Relaxed structures: P4/mmm FeNi(101) on F-43m NiMnSb(111)

3 cells of FeNi(101) on 2 of NiMnSb(111), with [10-1] along [01-1]; the film is strained by −4.1% and −4.2% in the plane and +4.6% along its normal. The learned potential PET-MAD placed the film on the substrate, for up to three pairs of terminations. DFT then relaxed up to 6 Å on each side of the interface, with the rest of the substrate held and the rest of the film rigid, and the same atoms of each slab alone.

The interface (18 Fe, 8 Mn, 26 Ni and 8 Sb atoms), relaxed in r2SCAN+rVV10:
60
Lattice="4.1483 0 0 0 7.185 0 0 0 38.4" pbc="T T F"
Sb 0 2.395 6.947
Sb 2.074 5.988 6.947
Ni 2.074 1.198 7.794
Ni 0 4.79 7.794
Mn 0 0 8.641
Mn 2.074 3.592 8.641
Sb 2.074 1.198 10.334
Sb 0 4.79 10.334
Ni 0 0 11.181
Ni 2.074 3.592 11.181
Mn 0 2.395 12.028
Mn 2.074 5.988 12.028
Sb 0 0 13.721
Sb 2.074 3.592 13.721
Ni 0 2.396 14.561
Ni 2.07 5.984 14.578
Mn 2.072 1.196 15.426
Mn 4.141 4.794 15.45
Sb 4.146 2.383 17.065
Sb 2.051 5.988 17.104
Ni 2.029 1.192 18.105
Ni 0.017 4.783 18.166
Mn 2.109 3.569 18.397
Mn 4.081 0.019 18.473
Ni 3.418 1.248 20.442
Fe 1.426 0.043 20.507
Fe 1.337 2.4 20.503
Ni 3.435 3.644 20.473
Fe 1.351 4.832 20.502
Ni 3.453 5.987 20.482
Fe 4.085 0.036 22.556
Ni 2.016 1.232 22.576
Fe 4.088 2.425 22.577
Ni 2.026 3.622 22.564
Fe 4.094 4.822 22.6
Ni 2.02 6.016 22.564
Fe 2.754 0.032 24.651
Ni 0.677 1.23 24.656
Fe 2.752 2.427 24.66
Ni 0.679 3.624 24.659
Fe 2.749 4.823 24.66
Ni 0.677 6.023 24.656
Fe 1.394 0.035 26.739
Ni 3.468 1.233 26.739
Fe 1.394 2.43 26.739
Ni 3.468 3.628 26.739
Fe 1.394 4.825 26.739
Ni 3.468 6.023 26.739
Fe 0.013 0.035 28.872
Ni 2.087 1.233 28.872
Fe 0.013 2.43 28.872
Ni 2.087 3.628 28.872
Fe 0.013 4.825 28.872
Ni 2.087 6.023 28.872
Fe 2.78 0.035 31.005
Ni 0.706 1.233 31.005
Fe 2.78 2.43 31.005
Ni 0.706 3.628 31.005
Fe 2.78 4.825 31.005
Ni 0.706 6.023 31.005

The strained slab of P4/mmm FeNi(101) alone (18 Fe and 18 Ni atoms), relaxed in r2SCAN+rVV10:
36
Lattice="4.1483 0 0 0 7.185 0 0 0 24" pbc="T T F"
Fe 1.388 0.072 6.735
Fe 1.388 2.467 6.735
Fe 1.388 4.862 6.735
Ni 3.453 1.27 6.89
Ni 3.453 3.665 6.89
Ni 3.453 6.06 6.89
Ni 1.918 1.27 8.845
Ni 1.918 3.665 8.845
Ni 1.918 6.06 8.845
Fe 4.002 0.072 8.939
Fe 4.002 2.467 8.939
Fe 4.002 4.862 8.939
Fe 2.624 0.072 10.983
Ni 0.558 1.27 10.992
Fe 2.624 2.467 10.983
Ni 0.558 3.665 10.992
Fe 2.624 4.862 10.983
Ni 0.558 6.06 10.992
Fe 1.284 0.072 13.067
Ni 3.359 1.27 13.067
Fe 1.284 2.467 13.067
Ni 3.359 3.665 13.067
Fe 1.284 4.862 13.067
Ni 3.359 6.06 13.067
Fe 4.052 0.072 15.2
Ni 1.977 1.27 15.2
Fe 4.052 2.467 15.2
Ni 1.977 3.665 15.2
Fe 4.052 4.862 15.2
Ni 1.977 6.06 15.2
Fe 2.67 0.072 17.333
Ni 0.596 1.27 17.333
Fe 2.67 2.467 17.333
Ni 0.596 3.665 17.333
Fe 2.67 4.862 17.333
Ni 0.596 6.06 17.333
